Relaxed structures: amorphous As23S40Se37

A learned potential made each cell by melting and quenching, and DFT then relaxed it at 0 K.

A cell of the glass, with its volume free (As22S39Se36), relaxed in r2SCAN+rVV10:
97
Lattice="14.0999 0 0 0 14.0999 0 0 0 14.0999" pbc="T T T"
Se 9.511 1.095 0.173
As 0.548 1.111 0.42
S 3.544 2.921 0.468
As 0.874 7.178 0.513
Se 11.309 9.31 0.624
S 8.259 8.567 0.742
As 6.196 9.518 0.792
Se 3.327 10.8 0.894
As 1.124 11.794 0.879
Se 8.479 13.305 1.133
Se 4.137 6.357 1.271
As 6.203 14.034 1.444
S 12.83 2.029 1.52
Se 10.248 5.497 1.564
Se 2.677 4.498 1.713
S 1.507 13.771 1.881
Se 11.166 10.932 2.273
Se 11.499 0.556 2.444
Se 6.844 1.945 2.614
S 0.518 10.518 2.686
Se 6.76 10.703 2.833
Se 0.945 7.072 2.948
Se 11.335 7.116 2.94
As 3.275 7.769 3.02
As 8.347 8.872 3.015
S 6.902 7.138 3.519
As 13.706 3.932 3.82
Se 4.937 2.353 3.914
S 0.893 2.104 4.092
S 11.708 10.005 4.325
S 1.107 11.245 4.499
S 11.756 1.121 4.623
S 11.611 3.116 4.597
S 11.678 6.143 4.892
S 4.486 11.878 4.931
S 3.858 6.652 4.951
Se 13.839 12.864 5.024
Se 8.334 4.608 5.149
As 5.628 8.047 5.166
Se 11.736 11.744 5.572
As 2.124 3.172 5.706
S 0.664 4.874 5.684
S 5.278 1.167 5.763
As 3.582 13.752 5.847
S 8.494 10.608 5.918
Se 9.758 6.271 6.014
S 8.485 2.829 6.422
S 7.567 12.24 6.668
As 5.471 11.283 6.881
S 6.634 7.176 7.087
S 0.334 7.717 7.392
S 5.61 3.946 7.543
As 13.29 2.893 7.586
Se 1.43 1.944 7.7
Se 9.521 9.569 7.708
Se 4.394 13.129 8.038
Se 13.828 9.734 8.067
S 7.455 3.261 8.163
S 5.491 5.904 8.169
S 11.928 1.267 8.483
As 2.227 7.078 8.456
S 3.064 9.186 8.638
S 7.972 9.656 9.171
Se 10.075 12.604 9.201
Se 13.956 4.161 9.485
S 0.053 13.195 9.563
S 12.225 5.527 9.784
Se 4.809 8.949 9.981
S 1.571 11.975 10.129
S 9.213 6.215 10.214
As 8.059 11.807 10.173
As 13.514 8.958 10.319
As 10.487 4.279 10.526
Se 11.955 1.388 10.672
Se 1.5 6.73 10.8
S 11.4 9.481 10.816
Se 3.562 3.696 11.114
As 11.279 11.728 11.134
As 0.127 0.744 11.161
S 3.445 5.86 11.423
Se 0.641 10.651 11.626
Se 8.744 1.154 12.04
S 8.533 6.782 12.026
Se 4.003 8.918 12.185
As 6.605 2.2 12.309
Se 9.188 11.325 12.255
Se 6.606 5.76 12.443
S 2.436 2.845 12.824
S 10.72 4.092 12.774
As 4.17 11.249 12.771
S 13.518 13.837 13.102
S 6.341 11.247 13.417
S 5.472 0.63 13.503
As 11.43 6.056 13.608
Se 6.988 3.975 13.921
Se 13.605 9.085 14.018
Se 13.659 5.249 14.086

A cell of the glass, with its volume free (As24S41Se38), relaxed in r2SCAN+rVV10:
103
Lattice="14.2283 0 0 0 14.2283 0 0 0 14.2283" pbc="T T T"
As 10.046 5.694 0.049
S 4.17 14.113 0.106
S 8.364 11.756 0.322
S 6.765 5.352 0.44
Se 1.321 5.78 0.356
Se 1.367 9.464 0.443
S 11.667 11.276 0.422
S 3.361 12.178 0.465
Se 9.37 7.951 0.552
As 2.745 7.58 1.106
S 13.776 13.7 1.249
As 7.145 7.394 1.343
S 6.833 12.337 1.506
S 5.135 5.036 1.648
Se 13.563 3.2 1.711
As 11.027 2.882 1.937
As 9.88 11.088 1.91
S 10.273 4.953 2.219
S 1.117 0.279 2.319
As 0.248 5.504 2.522
S 3.625 11.944 2.47
Se 12.688 8.95 2.649
As 7.684 14.107 2.737
As 4.509 9.875 3.061
S 5.045 2.081 3.203
Se 9.883 13.171 3.151
S 2.125 4.699 3.438
Se 0.7 8.706 3.446
As 0.25 1.887 3.642
As 6.164 4.114 3.56
Se 6.9 9.95 3.603
Se 8.155 6.624 3.979
S 12.535 0.848 4.301
S 11.557 8.011 4.308
Se 3.019 0.298 4.798
Se 6.574 13.453 4.783
As 6.357 7.936 4.943
Se 8.619 2.086 5.019
S 10.171 9.277 5.057
S 1.083 12.192 5.12
S 5.078 5.004 5.233
S 3.921 10.36 5.223
As 5.209 1.239 5.263
Se 10.034 3.893 5.425
As 2.032 5.393 5.619
As 0.525 8.798 5.842
S 14.036 4.879 5.893
S 8.875 5.677 5.926
S 2.835 8.767 5.881
S 12.43 1.584 6.219
Se 13.793 10.988 6.158
Se 3.197 3.526 6.666
As 1.986 13.541 6.726
Se 9.985 12.383 6.974
S 8.385 0.979 7.066
Se 7.42 8.394 7.075
Se 10.576 10.058 7.129
S 13.109 0.121 7.482
Se 4.032 12.675 7.759
Se 12.394 7.554 7.863
S 1.546 2.513 7.951
As 13.91 5.639 8.052
Se 5.393 8.417 8.226
S 9.226 2.186 8.433
Se 4.625 6.165 8.38
S 7.935 3.771 8.55
Se 11.34 13.48 8.522
As 10.54 6.173 8.672
Se 12.048 4.279 8.794
S 1.774 10.146 9.025
As 7.109 11.44 9.264
Se 6.096 2.913 9.508
Se 2.687 2.079 9.756
As 14.105 11.099 9.813
As 3.083 11.865 9.805
S 6.914 13.639 9.821
Se 9.321 10.907 10.084
Se 1.071 13.214 10.128
S 4.287 5.699 10.459
S 8.027 7.452 10.706
Se 13.594 6.992 11.034
Se 10.077 6.673 11.06
S 1.829 3.552 11.272
Se 5.88 4.323 11.309
Se 6.105 10.415 11.255
Se 1.645 7.223 11.45
As 8.28 9.47 11.759
S 13.996 10.293 11.963
As 7.001 13.514 12.075
Se 4.63 14.123 12.213
Se 12.873 5.183 12.324
As 1.836 9.544 12.296
S 7.88 1.35 12.498
S 10.975 13.78 12.539
S 13.959 1.448 12.648
S 1.538 2.471 12.92
S 10.832 11.772 12.854
Se 4.263 7.487 13.414
Se 0.253 13.674 13.372
Se 10.698 2.652 13.792
As 9.451 0.579 13.941
S 12.274 6.155 14.221
S 5.829 8.805 14.21

A cell of the glass, with its volume free (As22S39Se36), relaxed in r2SCAN+rVV10:
97
Lattice="13.9767 0 0 0 13.9767 0 0 0 13.9767" pbc="T T T"
S 5.027 6.102 0.259
Se 11.091 3.979 0.516
Se 10.361 0.569 0.621
S 13.286 3.952 0.741
Se 1.109 10.605 0.978
Se 7.674 4.457 1.205
Se 3.439 10.365 1.353
As 13.62 1.828 1.459
Se 3.53 13.804 1.708
S 6.879 1.372 1.8
As 10.345 12.516 1.964
As 5.712 3.274 2.22
As 10.371 2.326 2.295
Se 13.029 7.292 2.274
S 1.589 2.609 2.393
S 6.695 12.201 2.408
S 10.896 7.833 2.453
S 12.557 12.412 2.524
Se 7.87 6.114 2.813
As 5.557 0.058 3.051
S 2.325 0.912 3.229
S 6.508 9.097 3.198
S 12.317 2.058 3.327
As 10.182 5.904 3.387
S 3.341 5.204 3.455
As 4.608 7.631 3.54
As 5.59 10.947 3.953
Se 9.775 13.226 4.203
S 6.08 3.206 4.422
Se 13.635 7.121 4.596
Se 1.847 11.853 4.573
As 12.125 12.927 4.685
S 1.57 9.662 4.822
S 13.003 5.044 4.98
As 4.413 4.603 5.223
Se 5.858 6.632 5.322
S 9.703 6.984 5.373
Se 3.427 8.658 5.45
Se 12.102 10.562 5.537
Se 0.782 3.862 5.711
S 6.826 11.456 5.871
S 10.009 10.322 6.101
S 8.987 5.42 6.467
S 8.939 1.871 6.618
Se 1.238 0.591 6.687
S 2.837 2.026 6.804
As 2.264 12.372 6.904
S 4.369 13.219 7.104
S 10.761 2.502 7.28
S 5.364 11.396 7.272
As 10.928 4.904 7.554
Se 11.772 7.579 7.905
As 0.2 4.341 8.007
S 7.589 1.579 8.107
As 6.184 8.078 8.076
S 1.085 6.426 8.249
As 10.422 10.631 8.294
S 8.417 7.983 8.444
S 5.968 5.849 8.674
S 3.973 5.745 8.841
Se 10.119 13.028 8.793
Se 13.469 12.156 9.138
As 7.777 13.41 9.125
Se 1.714 2.865 9.216
S 8.449 9.925 9.178
Se 13.272 6.938 9.503
Se 1.182 10.564 9.599
Se 12.581 1.31 9.879
Se 10.435 5.149 9.889
Se 3.393 7.74 9.905
Se 4.323 0.992 10.02
Se 5.454 8.605 10.42
As 9.731 2.924 10.519
Se 4.715 12.567 10.595
As 0.386 13.845 10.637
S 7.893 0.505 11.15
S 0.76 3.515 11.245
As 7.933 5.901 11.566
S 0.594 9.793 11.576
S 4.958 1.991 11.827
Se 11.702 2.236 11.873
S 8.394 3.684 12.14
S 8.042 11.152 12.168
Se 10.259 11.442 12.151
Se 5.659 5.307 12.289
As 10.853 8.08 12.252
Se 2.42 4.188 12.475
S 5.16 12.7 12.683
As 1.446 11.554 12.773
Se 13.497 13.045 12.753
As 7.423 13.166 12.934
S 3.38 2.289 13.118
Se 12.582 6.868 13.13
Se 8.771 7.209 13.345
S 4.051 9.314 13.516
S 10.954 9.953 13.598
Se 3.233 7.275 13.746

A cell of the glass, with its volume free (As24S41Se38), relaxed in r2SCAN+rVV10:
103
Lattice="14.3039 0 0 0 14.3039 0 0 0 14.3039" pbc="T T T"
As 13.298 9.703 0.141
Se 13.721 13.547 0.136
As 6.634 7.412 0.206
As 11.391 12.818 0.27
S 6.371 10.808 0.539
S 7.81 0.147 0.844
S 1.471 6.616 0.783
Se 5.583 3.034 0.901
Se 8.766 6.802 1.09
Se 8.996 3.363 1.297
Se 13.129 4.519 1.394
Se 0.797 3.187 1.523
S 6.136 1.011 1.632
S 10.737 2.167 1.925
As 9.626 8.883 1.912
Se 2.11 11.272 2.104
Se 3.95 12.857 2.118
Se 5.513 8.2 2.202
As 13.237 0.21 2.387
Se 11.71 7.629 2.39
S 6.714 10.067 2.403
Se 12.238 12.26 2.64
S 1.802 6.491 2.761
S 11.9 3.501 2.927
Se 7.813 3.384 3.312
As 1.138 4.359 3.581
S 0.703 0.039 3.76
S 2.647 10.051 3.822
Se 3.204 3.273 4.164
S 9.139 8.893 4.158
Se 10.578 12.327 4.441
As 9.067 5.082 4.469
As 11.031 7.78 4.711
S 10.42 0.157 4.889
S 12.573 9.451 4.914
Se 0.22 12.618 5.076
As 2.451 11.744 5.437
Se 7.004 11.969 5.677
S 7.345 5.702 5.828
S 12.136 0.665 5.934
S 10.051 3.521 5.863
S 6.098 4.088 5.938
S 1.905 6.504 5.901
As 4.183 6.643 6.282
As 2.836 3.021 6.527
Se 7.116 0.938 6.558
S 1.245 1.382 6.663
Se 4.373 9.019 6.661
S 12.084 10.293 6.71
S 8.817 11.708 6.917
Se 1.182 4.767 7.036
S 5.408 12.243 7.177
S 9.354 8.127 7.305
S 1.545 11.039 7.425
As 5.013 0.2 7.46
S 6.751 2.912 7.518
Se 9.919 4.189 7.94
Se 11.75 0.818 8.06
Se 11.775 5.668 8.091
As 2.396 9.019 8.054
As 8.07 9.881 8.129
Se 12.833 8.897 8.218
S 1.565 0.776 8.591
Se 4.021 5.831 8.572
S 12.033 12.987 8.862
As 10.778 7.685 8.979
As 6.33 6.231 9.269
As 0.333 2.363 9.678
Se 5.447 0.363 9.862
S 9.193 10.326 9.995
Se 8.351 1.345 10.082
As 8.822 12.729 10.071
Se 3.091 9.8 10.25
Se 4.403 12.554 10.163
S 6.064 4.402 10.641
S 11.034 13.111 10.602
S 2.118 3.289 10.741
S 6.147 7.975 10.673
Se 0.926 6.754 10.869
As 10.328 2.277 10.992
Se 13.578 9.955 10.965
As 3.911 7.706 11.149
As 13.002 7.626 11.228
Se 13.895 0.704 11.271
Se 9.701 4.668 11.266
S 2.598 13.062 11.389
S 13.167 4.121 11.801
As 1.03 4.693 12.18
Se 7.57 4.702 12.215
Se 8.224 12.646 12.401
As 7.764 0.716 12.688
S 0.426 10.2 12.824
Se 13.299 2.262 12.997
S 9.883 1.485 13.054
S 2.884 12.134 13.173
Se 4.239 2.544 13.278
S 3.861 8.396 13.328
Se 12.502 7.577 13.56
S 7.39 9.459 13.704
S 11.39 10.776 13.715
Se 3.479 6.356 14.094
S 2.838 1.118 14.158
As 4.286 13.648 14.166

A cell of the glass, with its volume free (As22S39Se36), relaxed in r2SCAN+rVV10:
97
Lattice="13.9516 0 0 0 13.9516 0 0 0 13.9516" pbc="T T T"
As 0.954 2.09 0.66
As 13.117 9.633 0.889
Se 7.078 10.523 0.86
Se 7.697 8.255 1.014
As 2.451 13.091 1.468
S 3.572 11.178 1.649
S 4.036 8.035 1.687
S 10.325 13.189 1.691
Se 8.332 2.15 1.844
As 3.845 5.763 1.845
S 13.404 1.001 1.996
S 12.338 7.749 1.992
As 1.788 8.234 2.03
Se 7.381 4.302 2.133
S 1.61 5.983 2.18
Se 10.093 11.159 2.48
S 1.965 2.898 2.565
As 6.42 0.928 2.793
Se 12.496 4.305 3.127
S 12.032 10.864 3.627
As 0.028 2.445 3.688
As 12.046 8.647 4.064
S 7.885 13.763 4.111
Se 8.158 4.914 4.204
Se 9.652 8.208 4.213
Se 5.689 9.572 4.183
S 5.651 2.519 4.319
S 3.642 12.722 4.545
As 1.405 12.917 4.784
Se 4.268 5.791 4.994
S 11.903 0.028 5.19
S 3.719 9.524 5.156
Se 12.219 5.013 5.331
S 7.195 3.131 5.42
As 1.979 5.157 5.41
S 7.058 10.748 5.48
S 6.706 12.771 5.475
S 1.357 7.284 5.874
S 10.511 12.836 5.892
Se 10.663 3.37 6.217
As 3.953 0.199 6.31
S 1.713 0.659 6.29
Se 1.041 11.059 6.337
As 3.553 7.652 6.476
Se 9.529 8.394 6.568
Se 11.437 11.092 7.181
S 3.722 2.955 7.32
Se 9.031 6.273 7.391
Se 6.677 6.214 7.47
As 13.38 12.417 7.509
Se 9.495 0.085 7.647
Se 2.213 4.515 7.803
S 4.175 12.592 7.974
Se 12.984 1.766 8.143
Se 6.573 1.448 8.254
S 11.233 3.225 8.285
Se 8.269 12.187 8.305
S 5.78 9.477 8.55
S 12.877 7.09 8.941
Se 1.912 8.797 9.067
As 5.032 3.087 9.16
As 6.551 7.552 9.471
As 5.449 13.656 9.529
S 0.823 6.893 9.62
Se 0.556 2.32 9.795
Se 13.513 11.678 9.769
S 9.526 11.258 9.9
S 11.947 8.554 10.02
S 4.541 6.658 10.102
Se 3.989 1.381 10.533
Se 5.02 10.15 10.506
As 1.355 13.124 10.456
S 8.124 4.394 10.759
As 3.39 8.393 10.957
As 10.334 4.623 11.412
S 0.205 0.869 11.458
S 9.269 7.854 11.501
S 11.039 2.495 11.595
S 7.286 2.735 11.612
Se 8.469 11.503 11.803
As 11.494 7.708 12.114
S 1.599 11.632 12.219
S 9.154 13.48 12.564
S 4.268 3.789 12.764
Se 7.748 7.1 12.934
Se 11.488 9.879 13.096
S 6.178 3.167 13.282
Se 4.14 5.907 13.373
Se 5.681 13.075 13.523
Se 3.651 0.272 13.63
S 10.872 13.237 13.649
Se 0.946 8.492 13.701
As 11.515 2.795 13.827
Se 10.208 4.832 13.819
As 4.88 10.801 13.765
S 13.578 3.833 13.95
Se 0.566 12.483 13.937

A cell of the glass, with its volume free (As24S41Se38), relaxed in r2SCAN+rVV10:
103
Lattice="14.2837 0 0 0 14.2837 0 0 0 14.2837" pbc="T T T"
S 11.26 0.763 0.117
S 4.463 2.847 0.155
S 11.537 11.73 0.163
S 8.294 13.054 0.17
Se 12.338 4.597 0.343
As 2.86 8.028 0.421
As 0.186 5.739 0.569
S 13.112 0.401 0.859
Se 8.074 5.993 0.89
S 2.792 14.204 0.956
S 1.575 4.019 1.05
Se 4.985 6.91 1.115
As 10.216 13.351 1.256
S 5.228 10.531 2.145
S 2.154 9.115 2.188
Se 9.725 6.934 2.26
As 7.524 2.817 2.364
S 9.821 3.155 2.419
Se 4.078 5.451 2.764
Se 13.137 1.323 2.916
S 3.456 13.961 2.895
S 7.368 0.614 2.978
As 6.22 8.638 2.968
S 3.414 10.632 3.021
S 9.967 10.696 3.364
As 4.067 1.775 3.509
As 13.748 8.472 3.626
Se 12.446 4.667 3.673
As 10.056 4.917 3.776
As 14.214 13.806 4.122
Se 1.926 2.586 4.355
S 0.331 10.393 4.381
S 10.223 12.354 4.382
S 7.086 3.478 4.48
Se 5.525 6.096 4.531
S 4.82 8.21 4.626
Se 0.836 6.749 4.697
Se 8.421 9.464 4.795
S 12.012 8.043 5.084
As 7.075 1.239 5.159
S 1.2 0.878 5.497
S 4.812 0.976 5.473
Se 6.549 12.378 5.504
As 12.99 6.055 5.614
Se 11.814 11.766 5.937
S 12.904 13.636 6.021
S 10.166 1.598 6.054
As 1.477 9.934 6.338
S 8.119 10.976 6.273
S 2.249 11.891 6.733
S 10.205 3.509 6.777
Se 3.182 5.483 7.246
S 8.332 3.776 7.548
S 9.987 0.403 7.718
Se 13.794 3.13 7.666
S 6.929 7.789 7.683
Se 13.633 9.883 7.718
As 5.415 12.688 7.661
Se 4.593 10.452 8.182
As 7.771 0.868 8.424
S 4.946 5.017 8.469
S 0.127 6.69 8.452
As 8.785 6.845 8.454
Se 1.472 2.321 8.699
Se 2.243 6.997 8.837
Se 4.861 1.536 9.021
S 11.573 5.61 9.098
Se 7.311 12.821 9.165
As 0.727 0.066 9.319
Se 6.238 9.2 9.312
As 13.69 4.748 9.469
S 2.765 13.349 9.547
As 0.207 11.061 9.565
S 11.026 12.065 9.767
Se 11.842 1.302 9.981
S 7.733 5.296 10.016
Se 9.546 8.509 9.98
Se 4.467 3.641 10.098
As 11.899 7.68 10.102
As 9.428 3.391 10.155
S 3.975 0.288 10.633
S 8.063 1.681 10.576
Se 0.886 9.157 10.938
Se 12.469 10.836 10.893
Se 10.561 13.826 10.98
S 6.96 6.246 11.647
Se 0.498 0.124 11.727
Se 13.315 1.951 11.721
As 11.938 4.73 12.28
S 11.975 7.026 12.305
Se 6.941 10.478 12.32
Se 3.002 5.456 12.514
Se 0.737 6.048 12.454
Se 9.679 3.897 12.581
As 8.925 11.818 12.623
Se 1.49 10.41 12.837
As 8.667 6.995 12.989
Se 3.699 9.776 13.245
S 5.411 1.462 13.379
As 2.446 3.269 13.359
S 10.18 10.364 13.827
Se 7.185 8.753 13.904
Se 4.367 13.675 13.882
